Relaxed structures from a DFT study of a neutral Ga atom on Ge's site in clean Ge(001)-2×1

They can include metastable forms and reference structures, such as a clean host or a free molecule. Learned potentials proposed many of the starting structures, and made any amorphous part.

A slab (GaGe111H16), relaxed in r2SCAN+rVV10 with the first 32 atoms held:
128
Lattice="11.3144 0 0 0 11.3144 0 0 0 32.5" pbc="T T F"
H 3.415 0.586 6
H 9.072 0.586 6
H 5.071 2.242 6
H 10.728 2.242 6
H 0.586 3.415 6
H 6.244 3.415 6
H 2.242 5.071 6
H 7.899 5.071 6
H 3.415 6.244 6
H 9.072 6.244 6
H 5.071 7.899 6
H 10.728 7.899 6
H 0.586 9.072 6
H 6.244 9.072 6
H 2.242 10.728 6
H 7.899 10.728 6
Ge 4.243 1.414 7
Ge 9.9 1.414 7
Ge 1.414 4.243 7
Ge 7.072 4.243 7
Ge 4.243 7.072 7
Ge 9.9 7.072 7
Ge 1.414 9.9 7
Ge 7.072 9.9 7
Ge 0 0 8.414
Ge 5.657 0 8.414
Ge 2.829 2.829 8.414
Ge 8.486 2.829 8.414
Ge 0 5.657 8.414
Ge 5.657 5.657 8.414
Ge 2.829 8.486 8.414
Ge 8.486 8.486 8.414
Ge 1.414 1.414 9.817
Ge 7.072 1.414 9.824
Ge 4.243 4.243 9.825
Ge 9.9 4.243 9.817
Ge 1.414 7.072 9.825
Ge 7.071 7.071 9.816
Ge 4.243 9.9 9.817
Ge 9.9 9.9 9.824
Ge 2.829 0 11.228
Ge 8.486 0 11.242
Ge 0 2.829 11.228
Ge 5.657 2.828 11.242
Ge 2.828 5.657 11.242
Ge 8.484 5.658 11.227
Ge 0 8.486 11.242
Ge 5.658 8.484 11.227
Ge 4.237 1.408 12.646
Ge 9.906 1.421 12.646
Ge 1.408 4.237 12.646
Ge 7.076 4.249 12.646
Ge 4.249 7.076 12.646
Ge 9.892 7.068 12.645
Ge 1.421 9.906 12.646
Ge 7.067 9.892 12.645
Ge 0.011 0.011 14.064
Ge 2.823 2.824 14.065
Ge 8.492 2.836 14.064
Ge 11.299 5.647 14.062
Ge 5.668 5.668 14.066
Ge 2.836 8.492 14.064
Ge 8.48 8.48 14.068
Ge 5.647 11.299 14.062
Ge 7.07 1.407 15.444
Ge 1.407 7.07 15.444
Ge 1.417 1.417 15.498
Ge 4.246 4.246 15.452
Ge 9.893 4.245 15.501
Ge 7.074 7.074 15.503
Ge 4.245 9.893 15.501
Ge 9.905 9.906 15.453
Ge 8.483 0.001 16.863
Ge 5.664 2.824 16.855
Ge 11.312 2.83 16.929
Ge 2.824 5.665 16.855
Ge 8.483 5.66 16.944
Ge 0 8.484 16.863
Ge 5.661 8.483 16.944
Ge 2.831 11.312 16.929
Ge 4.273 1.436 18.299
Ge 9.874 1.394 18.307
Ge 7.029 4.223 18.308
Ge 1.436 4.273 18.299
Ge 4.223 7.029 18.308
Ge 9.912 7.118 18.316
Ge 1.393 9.874 18.306
Ge 7.118 9.913 18.316
Ge 5.724 0.053 19.724
Ge 2.846 2.846 19.717
Ge 8.469 2.824 19.732
Ge 0.053 5.724 19.724
Ge 2.823 8.469 19.732
Ge 11.26 11.259 19.732
Ge 5.608 5.608 19.751
Ge 8.481 8.482 19.781
Ge 1.396 1.399 21.007
Ge 9.923 4.283 21.035
Ge 4.279 9.927 21.034
Ga 7.024 7.028 21.055
Ge 7.101 1.438 21.24
Ge 4.217 4.215 21.219
Ge 1.439 7.099 21.24
Ge 9.88 9.878 21.234
Ge 2.824 0.012 22.411
Ge 0.008 2.828 22.411
Ge 8.49 5.654 22.462
Ge 5.649 8.494 22.461
Ge 5.65 2.828 22.692
Ge 2.83 5.647 22.692
Ge 11.313 8.484 22.706
Ge 8.486 11.31 22.705
Ge 4.284 1.248 24.017
Ge 10.053 1.408 23.994
Ge 1.253 4.278 24.016
Ge 7.028 4.383 24.043
Ge 4.387 7.022 24.044
Ge 1.414 10.049 23.993
Ge 9.955 6.907 24.054
Ge 6.912 9.947 24.051
Ge 2.134 2.128 24.772
Ge 9.164 3.543 24.833
Ge 7.804 7.797 24.807
Ge 3.549 9.159 24.831
Ge 0.449 0.444 25.601
Ge 6.112 6.107 25.642
Ge 10.904 5.216 25.684
Ge 5.223 10.897 25.683

A slab (GaGe111H16), relaxed in r2SCAN+rVV10 with the first 32 atoms held:
128
Lattice="11.3144 0 0 0 11.3144 0 0 0 32.5" pbc="T T F"
H 3.415 0.586 6
H 9.072 0.586 6
H 5.071 2.242 6
H 10.728 2.242 6
H 0.586 3.415 6
H 6.244 3.415 6
H 2.242 5.071 6
H 7.899 5.071 6
H 3.415 6.244 6
H 9.072 6.244 6
H 5.071 7.899 6
H 10.728 7.899 6
H 0.586 9.072 6
H 6.244 9.072 6
H 2.242 10.728 6
H 7.899 10.728 6
Ge 4.243 1.414 7
Ge 9.9 1.414 7
Ge 1.414 4.243 7
Ge 7.072 4.243 7
Ge 4.243 7.072 7
Ge 9.9 7.072 7
Ge 1.414 9.9 7
Ge 7.072 9.9 7
Ge 0 0 8.414
Ge 5.657 0 8.414
Ge 2.829 2.829 8.414
Ge 8.486 2.829 8.414
Ge 0 5.657 8.414
Ge 5.657 5.657 8.414
Ge 2.829 8.486 8.414
Ge 8.486 8.486 8.414
Ge 1.413 1.414 9.818
Ge 7.071 1.416 9.824
Ge 4.245 4.242 9.823
Ge 9.898 4.244 9.817
Ge 1.415 7.072 9.824
Ge 7.072 7.069 9.817
Ge 4.243 9.899 9.818
Ge 9.9 9.901 9.824
Ge 2.828 0 11.23
Ge 8.486 0.004 11.241
Ge 5.658 2.829 11.246
Ge 11.311 2.829 11.228
Ge 2.833 5.657 11.241
Ge 8.485 5.657 11.234
Ge 0 8.486 11.243
Ge 5.657 8.482 11.228
Ge 4.236 1.408 12.649
Ge 9.901 1.424 12.65
Ge 1.41 4.238 12.637
Ge 9.896 7.069 12.648
Ge 1.42 9.905 12.648
Ge 7.067 9.894 12.636
Ge 7.077 4.248 12.652
Ge 4.252 7.073 12.65
Ge 0.009 0.012 14.067
Ge 2.817 2.827 14.062
Ge 8.489 2.835 14.08
Ge 11.31 5.643 14.06
Ge 5.669 5.666 14.079
Ge 2.835 8.489 14.069
Ge 8.477 8.487 14.063
Ge 5.65 11.297 14.06
Ge 1.415 1.419 15.499
Ge 7.047 1.411 15.452
Ge 4.25 4.227 15.454
Ge 9.894 4.262 15.499
Ge 1.412 7.065 15.453
Ge 7.096 7.07 15.5
Ge 4.243 9.895 15.499
Ge 9.901 9.907 15.454
Ge 8.482 0.009 16.865
Ge 5.674 2.843 16.88
Ge 11.305 2.832 16.931
Ge 2.837 5.654 16.864
Ge 0.003 8.49 16.868
Ge 5.66 8.476 16.931
Ge 2.828 11.313 16.934
Ge 8.474 5.644 16.952
Ge 4.27 1.442 18.286
Ge 9.867 1.4 18.319
Ga 7.051 4.218 18.303
Ge 1.438 4.266 18.304
Ge 4.224 7.041 18.318
Ge 9.922 7.094 18.287
Ge 1.392 9.877 18.304
Ge 7.096 9.922 18.305
Ge 5.718 0.067 19.724
Ge 2.851 2.845 19.726
Ge 8.453 2.825 19.733
Ge 5.605 5.576 19.723
Ge 0.052 5.715 19.724
Ge 2.812 8.469 19.733
Ge 8.498 8.491 19.729
Ge 11.252 11.253 19.728
Ge 1.385 1.392 21.021
Ge 9.93 4.256 21.029
Ge 7.02 7.042 21.023
Ge 4.274 9.93 21.024
Ge 7.112 1.434 21.246
Ge 4.214 4.235 21.243
Ge 1.435 7.09 21.242
Ge 9.869 9.872 21.243
Ge 2.826 0.002 22.423
Ge 0.012 2.832 22.444
Ge 8.482 5.659 22.419
Ge 5.659 8.497 22.442
Ge 5.652 2.825 22.693
Ge 2.82 5.654 22.716
Ge 11.312 8.483 22.704
Ge 8.481 11.305 22.717
Ge 4.266 1.265 24.022
Ge 10.058 1.378 24.028
Ge 7.041 4.39 24.015
Ge 9.922 6.915 24.027
Ge 4.396 7.038 24.03
Ge 1.387 10.053 24.018
Ge 1.261 4.279 24.054
Ge 6.919 9.929 24.05
Ge 2.129 2.136 24.825
Ge 9.181 3.521 24.81
Ge 7.784 7.78 24.826
Ge 3.53 9.181 24.814
Ge 0.442 0.432 25.646
Ge 10.857 5.216 25.649
Ge 6.095 6.082 25.642
Ge 5.206 10.882 25.647

A slab (GaGe111H16), relaxed in r2SCAN+rVV10 with the first 32 atoms held:
128
Lattice="11.3144 0 0 0 11.3144 0 0 0 32.5" pbc="T T F"
H 3.415 0.586 6
H 9.072 0.586 6
H 5.071 2.242 6
H 10.728 2.242 6
H 0.586 3.415 6
H 6.244 3.415 6
H 2.242 5.071 6
H 7.899 5.071 6
H 3.415 6.244 6
H 9.072 6.244 6
H 5.071 7.899 6
H 10.728 7.899 6
H 0.586 9.072 6
H 6.244 9.072 6
H 2.242 10.728 6
H 7.899 10.728 6
Ge 4.243 1.414 7
Ge 9.9 1.414 7
Ge 1.414 4.243 7
Ge 7.072 4.243 7
Ge 4.243 7.072 7
Ge 9.9 7.072 7
Ge 1.414 9.9 7
Ge 7.072 9.9 7
Ge 0 0 8.414
Ge 5.657 0 8.414
Ge 2.829 2.829 8.414
Ge 8.486 2.829 8.414
Ge 0 5.657 8.414
Ge 5.657 5.657 8.414
Ge 2.829 8.486 8.414
Ge 8.486 8.486 8.414
Ge 1.414 1.414 9.818
Ge 7.07 1.411 9.82
Ge 4.242 4.242 9.828
Ge 9.904 4.245 9.813
Ge 1.411 7.07 9.82
Ge 7.072 7.072 9.821
Ge 4.245 9.904 9.813
Ge 9.9 9.9 9.824
Ge 2.831 0.001 11.236
Ge 0.001 2.831 11.235
Ge 5.674 2.832 11.246
Ge 8.482 5.641 11.233
Ge 2.832 5.674 11.246
Ge 5.641 8.482 11.233
Ge 11.313 8.483 11.248
Ge 8.483 11.313 11.248
Ge 4.238 1.419 12.647
Ge 9.906 1.419 12.648
Ge 1.419 4.239 12.646
Ge 9.885 7.066 12.647
Ge 1.418 9.906 12.648
Ge 7.066 9.885 12.647
Ge 7.059 4.266 12.653
Ge 4.266 7.059 12.653
Ge 0.01 0.011 14.072
Ge 2.826 2.826 14.087
Ge 8.482 2.841 14.054
Ge 11.304 5.647 14.064
Ga 5.669 5.669 14.077
Ge 2.841 8.483 14.054
Ge 8.477 8.478 14.088
Ge 5.647 11.304 14.064
Ge 7.063 1.419 15.45
Ge 4.26 4.261 15.433
Ge 1.418 7.064 15.45
Ge 9.905 9.906 15.449
Ge 1.415 1.415 15.496
Ge 9.888 4.243 15.495
Ge 7.061 7.061 15.483
Ge 4.244 9.888 15.495
Ge 8.481 0.003 16.863
Ge 5.635 2.83 16.862
Ge 11.312 2.832 16.929
Ge 2.829 5.636 16.863
Ge 8.485 5.677 16.93
Ge 0.001 8.482 16.862
Ge 5.677 8.485 16.93
Ge 2.832 11.312 16.929
Ge 4.27 1.432 18.314
Ge 9.873 1.394 18.304
Ge 7.047 4.219 18.292
Ge 1.432 4.27 18.314
Ge 4.219 7.047 18.293
Ge 9.931 7.091 18.313
Ge 1.393 9.873 18.303
Ge 7.091 9.931 18.313
Ge 5.717 0.06 19.741
Ge 2.844 2.844 19.73
Ge 8.463 2.815 19.728
Ge 5.597 5.597 19.72
Ge 0.06 5.717 19.741
Ge 2.815 8.464 19.728
Ge 8.504 8.505 19.729
Ge 11.255 11.254 19.724
Ge 1.383 1.388 21.028
Ge 9.919 4.272 21.032
Ge 7.041 7.046 21.024
Ge 4.266 9.925 21.032
Ge 4.221 4.219 21.245
Ge 9.878 9.876 21.247
Ge 7.096 1.442 21.252
Ge 1.444 7.095 21.252
Ge 2.823 0.001 22.429
Ge 11.308 2.829 22.428
Ge 8.477 5.661 22.431
Ge 5.653 8.483 22.43
Ge 8.488 0 22.707
Ge 5.657 2.831 22.709
Ge 2.833 5.655 22.709
Ge 0.003 8.486 22.707
Ge 4.274 1.257 24.029
Ge 10.055 1.382 24.034
Ge 1.264 4.264 24.026
Ge 7.044 4.396 24.036
Ge 9.932 6.915 24.029
Ge 4.401 7.038 24.037
Ge 6.921 9.921 24.025
Ge 1.389 10.051 24.033
Ge 2.134 2.125 24.817
Ge 9.186 3.524 24.816
Ge 7.794 7.784 24.819
Ge 3.531 9.18 24.816
Ge 0.443 0.437 25.646
Ge 10.879 5.212 25.638
Ge 5.222 10.869 25.638
Ge 6.102 6.096 25.652

A slab (GaGe111H16, net moment 1 μB), relaxed in r2SCAN+rVV10 with the first 32 atoms held:
128
Lattice="11.3144 0 0 0 11.3144 0 0 0 32.5" pbc="T T F"
H 3.415 0.586 6
H 9.072 0.586 6
H 5.071 2.242 6
H 10.728 2.242 6
H 0.586 3.415 6
H 6.244 3.415 6
H 2.242 5.071 6
H 7.899 5.071 6
H 3.415 6.244 6
H 9.072 6.244 6
H 5.071 7.899 6
H 10.728 7.899 6
H 0.586 9.072 6
H 6.244 9.072 6
H 2.242 10.728 6
H 7.899 10.728 6
Ge 4.243 1.414 7
Ge 9.9 1.414 7
Ge 1.414 4.243 7
Ge 7.072 4.243 7
Ge 4.243 7.072 7
Ge 9.9 7.072 7
Ge 1.414 9.9 7
Ge 7.072 9.9 7
Ge 0 0 8.414
Ge 5.657 0 8.414
Ge 2.829 2.829 8.414
Ge 8.486 2.829 8.414
Ge 0 5.657 8.414
Ge 5.657 5.657 8.414
Ge 2.829 8.486 8.414
Ge 8.486 8.486 8.414
Ge 1.414 1.415 9.818
Ge 7.072 1.414 9.824
Ge 4.243 4.243 9.824
Ge 9.9 4.243 9.818
Ge 1.415 7.071 9.824
Ge 7.072 7.072 9.818
Ge 4.242 9.9 9.818
Ge 9.901 9.9 9.824
Ge 2.828 0 11.226
Ge 8.486 -0.001 11.237
Ge 0.001 2.83 11.225
Ge 5.657 2.828 11.238
Ge 2.829 5.657 11.238
Ge 8.486 5.657 11.226
Ge 0 8.485 11.238
Ge 5.657 8.486 11.226
Ge 4.238 1.409 12.644
Ge 9.906 1.419 12.642
Ge 1.41 4.238 12.644
Ge 7.077 4.247 12.644
Ge 4.249 7.076 12.644
Ge 9.896 7.066 12.645
Ge 1.419 9.905 12.645
Ge 7.067 9.895 12.644
Ge 0.004 0.005 14.057
Ge 2.819 2.818 14.057
Ge 8.497 2.837 14.055
Ge 5.662 5.662 14.057
Ge 11.311 5.653 14.058
Ge 2.839 8.496 14.057
Ge 8.476 8.475 14.057
Ge 5.652 11.31 14.057
Ge 7.074 1.419 15.447
Ge 4.238 4.242 15.448
Ge 1.418 7.078 15.449
Ge 9.893 9.899 15.449
Ge 1.413 1.409 15.491
Ge 9.906 4.243 15.489
Ge 7.071 7.066 15.492
Ge 4.248 9.9 15.493
Ge 0.003 2.827 16.913
Ge 5.659 2.835 16.851
Ge 2.827 5.66 16.854
Ge 8.49 5.653 16.911
Ge 5.658 8.481 16.916
Ge 11.313 8.49 16.851
Ge 2.831 11.312 16.914
Ge 8.477 11.313 16.854
Ge 4.272 1.436 18.292
Ge 9.875 1.391 18.29
Ge 7.053 4.222 18.299
Ge 1.439 4.265 18.297
Ge 4.224 7.044 18.302
Ge 9.927 7.09 18.291
Ge 1.397 9.872 18.298
Ge 7.092 9.914 18.303
Ge 5.669 0.016 19.715
Ge 8.437 2.777 19.711
Ge 2.893 2.887 19.707
Ge 5.648 5.64 19.721
Ge 0.024 5.68 19.711
Ge 2.778 8.427 19.717
Ge 8.537 8.519 19.711
Ge 11.29 11.295 19.701
Ge 1.425 1.448 20.998
Ge 9.856 4.256 21.019
Ge 7.073 7.114 21.05
Ge 4.208 9.887 21.031
Ge 7.057 1.389 21.218
Ge 4.277 4.26 21.231
Ge 1.409 7.035 21.233
Ge 9.929 9.902 21.207
Ge 2.797 0.022 22.41
Ge 11.307 2.871 22.389
Ge 8.459 5.643 22.445
Ge 5.606 8.488 22.446
Ge 8.459 11.261 22.65
Ge 5.666 2.804 22.678
Ge 2.877 5.675 22.694
Ge 0.004 8.473 22.669
Ge 9.989 1.405 23.916
Ge 4.119 1.393 23.998
Ge 1.523 4.055 23.982
Ge 7.104 4.269 24.044
Ge 9.73 7.135 24.014
Ge 7.132 9.704 24.045
Ge 1.6 9.803 24.012
Ge 4.283 7.172 24.063
Ge 10.77 5.064 24.741
Ge 0.803 0.626 24.799
Ge 4.981 10.559 24.789
Ga 6.441 6.448 24.958
Ge 9.081 3.326 25.114
Ge 2.442 2.367 25.62
Ge 3.29 8.883 25.609
Ge 8.172 8.133 25.711

A slab (GaGe111H16), relaxed in r2SCAN+rVV10 with the first 32 atoms held:
128
Lattice="11.3144 0 0 0 11.3144 0 0 0 32.5" pbc="T T F"
H 3.415 0.586 6
H 9.072 0.586 6
H 5.071 2.242 6
H 10.728 2.242 6
H 0.586 3.415 6
H 6.244 3.415 6
H 2.242 5.071 6
H 7.899 5.071 6
H 3.415 6.244 6
H 9.072 6.244 6
H 5.071 7.899 6
H 10.728 7.899 6
H 0.586 9.072 6
H 6.244 9.072 6
H 2.242 10.728 6
H 7.899 10.728 6
Ge 4.243 1.414 7
Ge 9.9 1.414 7
Ge 1.414 4.243 7
Ge 7.072 4.243 7
Ge 4.243 7.072 7
Ge 9.9 7.072 7
Ge 1.414 9.9 7
Ge 7.072 9.9 7
Ge 0 0 8.414
Ge 5.657 0 8.414
Ge 2.829 2.829 8.414
Ge 8.486 2.829 8.414
Ge 0 5.657 8.414
Ge 5.657 5.657 8.414
Ge 2.829 8.486 8.414
Ge 8.486 8.486 8.414
Ge 1.414 1.414 9.818
Ge 7.071 1.414 9.824
Ge 4.243 4.243 9.824
Ge 9.9 4.243 9.818
Ge 1.414 7.071 9.824
Ge 7.071 7.072 9.818
Ge 4.243 9.9 9.818
Ge 9.9 9.9 9.824
Ge 2.829 0 11.229
Ge 8.486 0 11.241
Ge 0 2.829 11.229
Ge 5.657 2.829 11.239
Ge 2.828 5.657 11.241
Ge 8.485 5.657 11.229
Ge 0 8.486 11.24
Ge 5.657 8.486 11.229
Ge 4.24 1.411 12.645
Ge 9.905 1.42 12.646
Ge 1.409 4.238 12.646
Ge 7.075 4.247 12.645
Ge 4.248 7.076 12.646
Ge 9.896 7.067 12.645
Ge 1.418 9.905 12.645
Ge 7.066 9.896 12.646
Ge 0.005 0.005 14.064
Ge 2.82 2.819 14.064
Ge 8.495 2.838 14.064
Ge 5.661 5.661 14.064
Ge 11.309 5.652 14.065
Ge 2.838 8.496 14.064
Ge 8.476 8.476 14.064
Ge 5.653 11.311 14.065
Ge 1.413 1.411 15.495
Ge 7.076 1.418 15.455
Ge 4.237 4.241 15.454
Ge 9.901 4.246 15.496
Ge 1.416 7.075 15.452
Ge 7.07 7.067 15.495
Ge 4.244 9.905 15.495
Ge 9.896 9.898 15.452
Ge 2.829 0.002 16.93
Ge 8.489 0 16.87
Ge 0 2.829 16.925
Ge 5.657 2.829 16.866
Ge 2.825 5.657 16.87
Ge 8.484 5.656 16.931
Ge 5.657 8.486 16.922
Ge 11.313 8.486 16.866
Ge 4.266 1.438 18.309
Ge 9.883 1.395 18.309
Ge 7.046 4.22 18.31
Ge 1.431 4.263 18.309
Ge 4.221 7.053 18.302
Ge 9.925 7.094 18.308
Ge 1.388 9.878 18.307
Ge 7.093 9.919 18.303
Ge 5.686 0.021 19.732
Ge 8.418 2.758 19.734
Ge 2.894 2.9 19.735
Ge 5.626 5.637 19.733
Ge 0.009 5.669 19.741
Ge 2.771 8.43 19.733
Ge 8.542 8.541 19.734
Ge 11.304 11.303 19.742
Ge 1.455 1.444 21.043
Ge 9.853 4.219 21.04
Ge 7.097 7.087 21.03
Ge 4.212 9.888 21.028
Ge 1.393 7.043 21.247
Ge 9.923 9.926 21.248
Ge 7.019 1.414 21.251
Ge 4.296 4.241 21.252
Ge 11.309 2.831 22.428
Ge 5.653 8.488 22.409
Ge 2.835 0.001 22.466
Ge 8.473 5.66 22.467
Ge 8.467 0.013 22.692
Ge 2.848 5.642 22.695
Ge 0.001 8.483 22.712
Ga 5.658 2.828 22.758
Ge 9.872 1.563 24.021
Ge 1.442 4.089 24.023
Ge 9.74 7.124 24.034
Ge 4.253 7.202 24.009
Ge 1.579 9.838 24.035
Ge 7.066 9.766 24.008
Ge 4.091 1.466 24.061
Ge 7.226 4.186 24.065
Ge 0.699 0.678 24.812
Ge 10.614 4.968 24.816
Ge 6.418 6.359 24.831
Ge 4.904 10.609 24.83
Ge 8.049 8.099 25.644
Ge 3.275 8.871 25.646
Ge 2.346 2.359 25.652
Ge 8.965 3.285 25.658

A slab (GaGe111H16), relaxed in r2SCAN+rVV10 with the first 32 atoms held:
128
Lattice="11.3144 0 0 0 11.3144 0 0 0 32.5" pbc="T T F"
H 3.415 0.586 6
H 9.072 0.586 6
H 5.071 2.242 6
H 10.728 2.242 6
H 0.586 3.415 6
H 6.244 3.415 6
H 2.242 5.071 6
H 7.899 5.071 6
H 3.415 6.244 6
H 9.072 6.244 6
H 5.071 7.899 6
H 10.728 7.899 6
H 0.586 9.072 6
H 6.244 9.072 6
H 2.242 10.728 6
H 7.899 10.728 6
Ge 4.243 1.414 7
Ge 9.9 1.414 7
Ge 1.414 4.243 7
Ge 7.072 4.243 7
Ge 4.243 7.072 7
Ge 9.9 7.072 7
Ge 1.414 9.9 7
Ge 7.072 9.9 7
Ge 0 0 8.414
Ge 5.657 0 8.414
Ge 2.829 2.829 8.414
Ge 8.486 2.829 8.414
Ge 0 5.657 8.414
Ge 5.657 5.657 8.414
Ge 2.829 8.486 8.414
Ge 8.486 8.486 8.414
Ge 1.415 1.414 9.817
Ge 7.071 1.415 9.824
Ge 4.243 4.243 9.824
Ge 9.9 4.243 9.817
Ge 1.414 7.072 9.824
Ge 7.072 7.072 9.817
Ge 4.243 9.9 9.817
Ge 9.9 9.9 9.824
Ge 2.829 0 11.229
Ge 8.486 0 11.241
Ge 0 2.828 11.227
Ge 5.657 2.829 11.242
Ge 2.828 5.657 11.241
Ge 8.486 5.657 11.229
Ge 0 8.486 11.242
Ge 5.657 8.486 11.227
Ge 4.237 1.409 12.647
Ge 9.906 1.419 12.645
Ge 1.408 4.237 12.644
Ge 7.076 4.249 12.647
Ge 4.249 7.077 12.644
Ge 9.896 7.065 12.647
Ge 1.42 9.905 12.646
Ge 7.066 9.895 12.645
Ge 0.004 0.005 14.065
Ge 2.817 2.819 14.064
Ge 8.498 2.84 14.062
Ge 11.311 5.65 14.066
Ge 5.661 5.665 14.066
Ge 2.84 8.495 14.064
Ge 8.473 8.474 14.063
Ge 5.653 11.31 14.065
Ge 7.077 1.42 15.449
Ge 9.896 9.893 15.449
Ge 1.409 1.414 15.497
Ge 4.235 4.242 15.451
Ge 9.902 4.246 15.499
Ge 1.423 7.071 15.452
Ge 7.068 7.069 15.5
Ge 4.247 9.902 15.497
Ge 2.828 0.001 16.927
Ge 8.487 -0.001 16.86
Ge 5.66 2.836 16.856
Ge 11.312 2.83 16.936
Ge 2.83 5.657 16.876
Ge 8.485 5.657 16.935
Ge 5.656 8.486 16.936
Ge 11.312 8.476 16.858
Ge 4.27 1.445 18.292
Ge 9.871 1.39 18.307
Ge 7.043 4.222 18.311
Ge 1.43 4.271 18.318
Ge 4.227 7.044 18.321
Ge 9.926 7.092 18.312
Ge 1.385 9.871 18.292
Ge 7.099 9.925 18.306
Ge 5.673 0.025 19.721
Ge 8.427 2.777 19.735
Ge 2.897 2.89 19.726
Ge 2.757 8.426 19.728
Ge 8.54 8.537 19.736
Ge 11.298 11.29 19.723
Ge 5.672 5.661 19.762
Ge 11.3 5.652 19.761
Ge 1.449 1.428 21.006
Ge 4.217 9.879 21.005
Ge 9.819 4.226 21.077
Ge 7.162 7.077 21.082
Ge 7.039 1.396 21.243
Ge 4.274 4.273 21.246
Ge 1.375 7.047 21.248
Ge 9.925 9.922 21.243
Ge 0.009 2.816 22.389
Ge 5.656 8.488 22.387
Ge 2.833 11.309 22.424
Ga 8.493 5.647 22.575
Ge 8.481 0.002 22.697
Ge 5.645 2.824 22.725
Ge 2.824 5.659 22.698
Ge 0.002 8.498 22.727
Ge 4.044 1.472 24.026
Ge 9.889 1.566 24.002
Ge 1.367 4.123 23.972
Ge 4.272 7.204 23.972
Ge 7.062 9.758 23.997
Ge 1.599 9.859 24.022
Ge 7.203 4.13 24.113
Ge 9.753 7.201 24.122
Ge 0.719 0.702 24.785
Ge 10.563 5.06 24.824
Ge 6.386 6.268 24.83
Ge 4.92 10.632 24.785
Ge 2.339 2.447 25.618
Ge 3.303 8.883 25.617
Ge 8.971 3.244 25.672
Ge 7.98 8.084 25.67

A slab (GaGe111H16), relaxed in r2SCAN+rVV10 with the first 32 atoms held:
128
Lattice="11.3144 0 0 0 11.3144 0 0 0 32.5" pbc="T T F"
H 3.415 0.586 6
H 9.072 0.586 6
H 5.071 2.242 6
H 10.728 2.242 6
H 0.586 3.415 6
H 6.244 3.415 6
H 2.242 5.071 6
H 7.899 5.071 6
H 3.415 6.244 6
H 9.072 6.244 6
H 5.071 7.899 6
H 10.728 7.899 6
H 0.586 9.072 6
H 6.244 9.072 6
H 2.242 10.728 6
H 7.899 10.728 6
Ge 4.243 1.414 7
Ge 9.9 1.414 7
Ge 1.414 4.243 7
Ge 7.072 4.243 7
Ge 4.243 7.072 7
Ge 9.9 7.072 7
Ge 1.414 9.9 7
Ge 7.072 9.9 7
Ge 0 0 8.414
Ge 5.657 0 8.414
Ge 2.829 2.829 8.414
Ge 8.486 2.829 8.414
Ge 0 5.657 8.414
Ge 5.657 5.657 8.414
Ge 2.829 8.486 8.414
Ge 8.486 8.486 8.414
Ge 1.414 1.414 9.818
Ge 7.071 1.415 9.824
Ge 4.243 4.243 9.822
Ge 9.9 4.243 9.818
Ge 1.415 7.071 9.824
Ge 7.072 7.072 9.818
Ge 4.243 9.9 9.818
Ge 9.9 9.9 9.823
Ge 2.828 0 11.23
Ge 8.486 0 11.24
Ge 0 2.829 11.23
Ge 5.656 2.83 11.239
Ge 2.83 5.656 11.24
Ge 8.486 5.657 11.229
Ge 0 8.486 11.24
Ge 5.657 8.486 11.23
Ge 4.237 1.412 12.645
Ge 9.904 1.419 12.646
Ge 1.412 4.237 12.645
Ge 7.073 4.249 12.645
Ge 4.249 7.074 12.646
Ge 9.897 7.067 12.646
Ge 1.419 9.904 12.646
Ge 7.067 9.897 12.646
Ge 0.005 0.005 14.065
Ge 5.652 -0.001 14.063
Ge 2.819 2.818 14.068
Ge 8.492 2.839 14.061
Ge 5.662 5.662 14.069
Ge 11.313 5.653 14.063
Ge 2.838 8.492 14.062
Ge 8.476 8.476 14.064
Ge 1.41 1.409 15.5
Ge 7.071 1.422 15.455
Ge 4.239 4.239 15.457
Ge 9.903 4.245 15.487
Ge 1.42 7.072 15.455
Ge 7.071 7.07 15.499
Ge 4.245 9.903 15.488
Ge 9.897 9.897 15.454
Ge 8.484 0.002 16.865
Ge 5.655 2.83 16.876
Ge 11.307 2.832 16.924
Ge 2.828 5.656 16.874
Ge 8.493 5.653 16.924
Ge 0.001 8.485 16.867
Ge 5.654 8.492 16.923
Ge 2.832 11.308 16.925
Ge 4.245 1.441 18.308
Ge 9.874 1.392 18.307
Ge 1.44 4.246 18.306
Ge 7.046 4.24 18.306
Ge 4.24 7.044 18.303
Ge 9.926 7.092 18.308
Ge 1.393 9.874 18.31
Ge 7.092 9.927 18.307
Ge 5.669 0.025 19.732
Ge 8.417 2.772 19.729
Ge 2.903 2.906 19.747
Ge 5.626 5.628 19.747
Ge 0.025 5.669 19.732
Ge 2.774 8.414 19.729
Ge 8.546 8.548 19.733
Ge 11.296 11.298 19.737
Ge 1.442 1.451 21.011
Ge 9.869 4.218 21.027
Ge 7.09 7.099 21.007
Ge 4.214 9.873 21.027
Ga 4.272 4.269 21.244
Ge 9.925 9.924 21.244
Ge 7.038 1.398 21.257
Ge 1.401 7.035 21.257
Ge 2.829 0.012 22.422
Ge 0.006 2.837 22.431
Ge 8.472 5.658 22.421
Ge 5.652 8.479 22.43
Ge 8.486 0 22.709
Ge 5.645 2.847 22.71
Ge 2.852 5.642 22.711
Ge 0.001 8.481 22.707
Ge 4.116 1.428 24.026
Ge 9.868 1.578 24.028
Ge 1.451 4.106 24.039
Ge 7.227 4.201 24.03
Ge 9.749 7.08 24.016
Ge 4.199 7.227 24.035
Ge 7.103 9.737 24.027
Ge 1.576 9.872 24.019
Ge 0.707 0.708 24.804
Ge 10.611 4.937 24.837
Ge 6.361 6.36 24.81
Ge 4.956 10.593 24.834
Ge 2.396 2.376 25.63
Ge 8.056 8.035 25.637
Ge 8.919 3.266 25.662
Ge 3.263 8.924 25.657
